Relaxed structures from a DFT study of a Si dangling bond (backed by two Ge and one O) near the interface of HfO2/SiO2 on Si0.75Ge0.25(001) strained to Si

They can include metastable forms and reference structures, such as a clean host or a free molecule. Learned potentials proposed many of the starting structures, and made any amorphous part.

A reaction's end (Ge22H4Hf33O130Si100, charge +1, net moment 1 μB), relaxed in HSE06:
289
Lattice="10.8885 0 0 0 10.8885 0 1.0626 -0.3853 38.1647" pbc="T T T"
Si 1.478 1.836 0.232
O 2.914 2.567 0.153
Si 4.041 3.773 0.247
O 8.351 8.098 0.172
Si 9.498 9.246 0.21
Si 2.014 7.03 0.293
Si 4.177 9.301 0.313
Si 7.258 6.931 0.41
H 1.909 0.372 0.546
Si 7.528 1.777 0.48
Si 9.172 3.534 0.505
Si 0.264 8.103 1.507
Si 8.524 0.018 1.633
Si 5.726 2.764 1.619
Si 3.065 5.448 1.627
Ge 5.66 8.085 1.698
Ge 0.074 2.729 1.833
Ge 8.345 5.349 1.754
Ge 3.127 10.696 1.891
Si 4.395 1.442 3.048
Ge 1.573 4.195 3.033
Si 9.832 6.767 2.985
Ge 7.047 9.595 2.997
Si 4.332 6.724 3.13
Si 1.492 9.418 3.068
Si 9.768 1.231 3.196
Si 6.947 4.068 3.161
Si 5.656 0 4.433
Ge 2.934 2.735 4.418
Si 8.368 2.677 4.446
Si 2.942 8.125 4.425
Ge 8.424 8.132 4.374
Si 5.67 5.43 4.544
Si 0.21 5.482 4.465
Si 0.262 10.813 4.519
Si 1.603 1.334 5.839
Si 7.01 1.344 5.796
Si 4.282 4.083 5.834
Si 9.749 4.062 5.802
Si 1.577 6.803 5.803
Si 7.056 6.802 5.844
Si 4.303 9.51 5.801
Si 9.753 9.482 5.816
Si 2.983 0.008 7.191
Ge 8.379 -0.028 7.176
Si 0.224 2.705 7.185
Ge 5.632 2.685 7.18
Ge 2.925 5.449 7.208
Si 8.423 5.442 7.188
Ge 11.086 8.114 7.205
Si 5.679 8.163 7.193
Si 4.307 1.337 8.612
Si 9.757 1.346 8.555
Si 1.556 4.069 8.579
Ge 7.017 4.096 8.566
Si 4.336 6.797 8.575
Si 9.734 6.764 8.622
Ge 1.585 9.539 8.57
Si 7.023 9.506 8.589
Si 11.053 -0.025 9.933
Si 2.963 2.762 9.923
Si 5.705 -0.001 9.954
Ge 8.373 2.674 9.972
Si 5.647 5.442 9.966
Si 11.108 5.417 9.97
Ge 2.98 8.152 9.981
Si 8.376 8.153 9.962
Si 1.567 1.368 11.151
Si 9.715 4.089 11.305
Si 1.573 6.779 11.341
Si 6.997 6.805 11.304
Si 4.389 9.539 11.31
Si 7.012 1.316 11.415
Si 4.322 4.087 11.373
Si 9.709 9.516 11.367
Ge 2.975 0.084 12.526
Ge 11.066 2.629 12.558
Si 2.993 5.513 12.712
Ge 8.345 5.452 12.706
Si 11.108 8.153 12.691
Si 8.348 -0.053 12.809
Si 5.671 2.705 12.776
Ge 5.697 8.166 12.763
Ge 1.575 4.051 13.885
Si 1.657 9.569 13.881
Si 4.3 1.308 14.093
Si 9.775 1.291 14.075
Si 9.752 6.828 14.086
Si 6.991 4.081 14.167
Si 4.247 6.891 14.195
Ge 7.045 9.498 14.36
Si 2.647 2.482 15.237
Si 10.925 5.186 15.233
Si 0.555 0.15 15.3
Si 8.714 2.943 15.323
Si 3.268 8.748 15.36
Si 5.065 10.391 15.407
Si 5.849 5.737 15.455
Si 8.263 7.81 15.635
O 1.575 1.352 15.721
O 9.821 4.076 15.775
O 7.076 6.725 15.878
H 0.801 5.789 16.341
O 3.055 3.289 16.577
O 8.173 2.177 16.656
O 11.203 10.222 16.7
H 5.31 -0.072 16.814
O 2.486 8.633 16.825
O 5.119 5.393 16.865
O 8.91 8.06 17.121
Si 1.287 9.346 17.682
O 6.476 3.54 18.031
Si 2.588 3.37 18.123
Si 7.859 2.708 18.154
O 1.069 3.972 18.233
O 10.044 5.901 18.153
Si 5.315 4.636 18.272
Si 9.798 7.486 18.363
O 11.23 8.234 18.371
O 9.224 3.465 18.63
O 2.669 1.891 18.736
O 3.828 4.202 18.78
Si 10.502 4.48 18.806
O 1.968 10.254 18.829
O 7.45 1.498 19.113
O 5.945 5.559 19.44
Si 2.056 0.747 19.677
O 9.02 7.735 19.786
O 11.439 1.251 20.035
O 6.653 10.073 20.122
Si 7.519 0.542 20.401
O 10.709 4.718 20.374
O 9.113 0.254 20.593
O 2.916 0.575 21.023
Si 6.367 5.186 20.96
Si 10.377 1.025 21.203
O 7.807 4.533 21.244
Si 9.188 7.984 21.382
Hf 5.982 8.797 21.449
O 5.259 4.164 21.588
O 6.358 6.66 21.654
O 7.059 1.206 21.788
O 3.232 5.765 21.824
O 10.344 8.948 21.766
O 10.019 2.41 22.044
Hf 9.696 4.46 21.983
O 4.138 8.234 22.037
O 9.306 6.573 22.228
O 7.838 8.554 22.189
O 2.834 3.153 22.323
Si 3.869 4.374 22.347
O 1.543 7.712 22.304
O 11.032 0.281 22.486
Si 3.001 7.195 22.525
O 5.403 10.26 22.729
Hf 3.12 1.042 22.932
O 11.26 4.81 23.302
Hf 0.686 9.242 23.281
O 2.582 9.965 23.439
Hf 7.56 6.637 23.476
Hf 6.564 0.852 23.676
O 4.877 1.943 23.724
O 1.568 1.828 23.875
O 3.824 4.604 24.002
O 6.451 5.013 23.98
Hf 10.42 1.55 24.096
O 8.837 4.869 24.099
O 8.389 1.992 24.153
O 3.332 7.215 24.198
O 5.863 7.612 24.196
Hf 1.826 3.838 24.326
Hf 4.43 9.196 24.275
O 11.445 7.837 24.813
Hf 10.408 6.041 24.876
O 8.709 7.447 24.93
O 10.622 10.621 24.884
O 6.199 10.161 25.049
Hf 5.022 5.925 25.14
O 3.692 0.345 25.219
Hf 7.483 3.614 25.165
O 10.985 3.071 25.407
O 1.356 5.492 25.608
O 6.557 1.684 25.68
Hf 4.52 2.201 25.854
O 2.695 3.017 26.046
O 5.568 4.017 26.088
Hf 2.137 7.325 26.159
O 3.688 8.783 26.175
O 6.677 6.281 26.479
O 3.736 6.034 26.663
O 8.591 9.776 26.67
O 9.767 6.007 26.753
Hf 6.811 -0.235 26.904
Hf 8.283 7.589 26.926
Hf 10.51 10.438 26.934
O 1.437 0.782 27.01
O 1.262 9.13 27.023
O 7.967 3.763 27.063
Hf 3.002 10.482 27.052
O 9.911 1.465 27.197
Hf 0.918 2.721 27.302
O 4.671 0.915 27.501
O 6.491 8.83 27.713
Hf 6.491 4.93 28.041
O 1.917 6.905 28.219
O 9.959 7.942 28.17
O 7.243 1.149 28.335
O 10.37 3.923 28.347
Hf 8.855 2.511 28.525
O 2.222 3.792 28.474
O 4.887 3.693 28.621
Hf 3.359 5.476 28.638
O 8.007 6.182 28.691
Hf 9.939 5.869 28.887
O 5.196 6.406 28.999
O 2.753 9.721 29.019
O 10.601 10.336 29.019
Hf 0.813 8.52 29.12
Hf 5.576 1.897 29.341
O 0.903 1.875 29.51
Hf 5.756 8.338 29.536
O 7.274 3.472 29.56
O 5.384 10.484 29.793
O 3.719 1.517 30.057
Hf 2.338 2.973 30.348
O 11.043 6.952 30.269
O 9.248 1.886 30.423
O 2.879 5.111 30.532
O 7.366 8.219 30.526
Hf 10.871 0.495 30.722
Hf 3.592 10.371 30.659
O 9.516 4.671 30.878
O 0.888 9.369 31.034
O 4.398 8.487 31.05
O 5.834 2.513 31.399
Hf 7.906 3.248 31.542
O 1.934 0.856 31.743
O 1.034 3.697 31.804
Si 10.556 4.515 32.088
Si 7.696 8.421 32.088
O 3.48 3.392 32.23
O 7.066 4.933 32.254
Hf 11.14 7.876 32.279
O 9.866 0.103 32.426
O 2.376 7.224 32.415
O 9.153 7.863 32.368
O 7.445 9.965 32.467
Hf 2.486 5.197 32.591
Si 4.81 2.612 32.662
O 7.796 1.716 32.791
O 11.217 5.818 32.761
O 6.49 7.605 32.908
O 3.202 9.852 32.855
Si 8.397 0.255 33.065
Si 2.732 0.485 33.126
O 4.238 1.136 33.052
O 4.717 5.964 33.095
Hf 4.042 7.962 33.096
O 9.717 3.612 33.188
Si 6.362 5.958 33.242
O 5.414 3.319 34.008
O 11.185 8.703 34.097
O 1.895 0.814 34.435
O 2.434 5.208 34.565
O 8.261 0.065 34.693
O 7.155 5.874 34.673
Si 9.938 3.457 34.833
O 3.414 7.627 34.976
O 11.481 2.949 35.141
O 8.786 2.506 35.412
O 9.598 4.918 35.412
O 9.254 7.47 35.435
Si 1.912 2.03 35.501
O 3.465 2.545 35.492
Si 5.096 2.775 35.517
Si 10.76 8.124 35.523
Si 8.465 6.071 35.613
Si 2.445 6.458 35.576
Si 7.801 1.238 35.692
O 6.187 1.558 35.656
O 11.828 6.973 35.903
O 5.399 3.721 36.821
O 10.824 9.189 36.792
O 1.735 1.414 36.992
O 2.873 5.879 37.049
O 7.869 5.971 37.127
O 8.117 0.779 37.205
H 10.749 3.591 37.36
O 4.031 7.918 38.052
